Relaxed structures: Si/Si0.90625Sn0.09375 on Si0.25Ge0.75(001)

Each layer is strained to the substrate's lattice, and an alloy is one quasirandom cell.

A superlattice of the two layers (Si93Sn3), relaxed in r2SCAN:
96
Lattice="7.9139 0 0 0 7.9139 0 0 0 32.3663" pbc="T T T"
Si 3.964 0.005 0.619
Si 3.967 3.958 0.628
Si 7.902 3.967 0.649
Si 7.906 7.91 0.639
Si 5.93 0.002 1.971
Si 1.982 3.963 1.961
Si 5.93 3.959 1.98
Si 1.982 7.912 1.958
Si 1.98 1.98 3.293
Si 5.933 1.978 3.307
Si 1.983 5.938 3.299
Si 5.93 5.939 3.307
Si 0.002 1.979 4.633
Si 3.954 1.979 4.636
Si 0.001 5.937 4.632
Si 3.955 5.938 4.641
Si 0.001 0.001 5.968
Si 3.955 0.002 5.972
Si 0.001 3.958 5.967
Si 3.955 3.957 5.971
Si 1.978 0 7.304
Si 5.936 0.001 7.303
Si 1.978 3.957 7.304
Si 5.936 3.956 7.303
Si 1.978 1.978 8.638
Si 5.936 1.978 8.639
Si 1.978 5.936 8.636
Si 5.936 5.935 8.637
Si 0.001 1.977 9.972
Si 3.956 1.977 9.972
Si 0.001 5.935 9.971
Si 3.955 5.935 9.971
Si 0.003 3.956 11.303
Si 3.954 3.956 11.304
Si 0.002 7.912 11.307
Si 3.956 7.912 11.308
Si 1.978 3.955 12.644
Si 5.937 3.956 12.63
Si 1.978 7.912 12.646
Si 5.937 7.911 12.639
Si 1.978 1.977 13.982
Si 5.937 1.981 13.963
Si 1.977 5.932 13.981
Si 5.938 5.928 13.968
Si 3.968 1.98 15.304
Si 7.904 1.98 15.308
Si 3.965 5.928 15.304
Si 7.907 5.928 15.314
Si 7.898 0 16.637
Si 3.964 3.954 16.647
Si 3.974 7.91 16.627
Si 7.908 3.95 16.657
Si 1.985 0.002 17.923
Si 1.985 3.947 17.976
Si 5.931 3.955 18.005
Si 5.93 7.907 18.001
Si 1.992 1.943 19.286
Si 5.924 1.973 19.342
Si 1.981 5.961 19.258
Si 5.933 5.931 19.355
Si 0.028 1.95 20.621
Si 0.053 5.949 20.635
Si 3.903 5.948 20.645
Si 3.931 1.951 20.679
Si 0.141 3.937 21.9
Si 0.029 0.005 22.001
Si 3.812 3.966 21.951
Si 3.933 7.887 22.049
Sn 5.956 4.038 23.315
Si 5.963 7.836 23.314
Si 1.956 0.015 23.419
Si 1.95 3.934 23.41
Si 1.865 5.935 24.71
Si 1.969 1.974 24.829
Si 6.068 6.062 24.811
Sn 5.927 1.869 24.94
Si 0.038 5.967 26.213
Sn 3.938 5.961 26.211
Si 0.14 1.968 26.326
Si 3.804 1.962 26.338
Si 0.027 3.982 27.593
Si 0.057 7.905 27.635
Si 3.903 0.094 27.742
Si 3.93 3.871 27.697
Si 5.957 0.025 28.961
Si 5.956 3.939 28.954
Si 1.956 3.97 29.009
Si 1.956 7.91 29.063
Si 5.966 1.984 30.324
Si 5.936 5.937 30.284
Si 1.948 1.994 30.354
Si 1.975 5.928 30.363
Si 3.964 1.987 31.645
Si 7.907 1.987 31.697
Si 3.972 5.934 31.656
Si 7.896 5.933 31.663
